Relaxed structures from a DFT study of gaseous HfI2; name: hafnium diiodide

They can include metastable forms and fragments. An ion may have rearranged or come apart. Learned potentials proposed many of the starting structures.

The neutral form of HfI2 (1 Hf and 2 I atoms, singlet), relaxed in ωB97X-D3(BJ):
3
pbc="F F F"
Hf 0 0 0.001
I 2.497 -0.137 0.846
I -2.497 0.137 -0.846

The cation of HfI2 (1 Hf and 2 I atoms, charge +1, doublet), relaxed in ωB97X-D3(BJ):
3
pbc="F F F"
Hf -0.04 -0.946 -0.033
I 2.029 0.363 0.71
I -1.989 0.582 -0.677

The anion of HfI2 (1 Hf and 2 I atoms, charge -1, doublet), relaxed in ωB97X-D3(BJ):
3
pbc="F F F"
Hf 0 0.001 -0.001
I 2.513 0.949 -0.465
I -2.513 -0.949 0.465
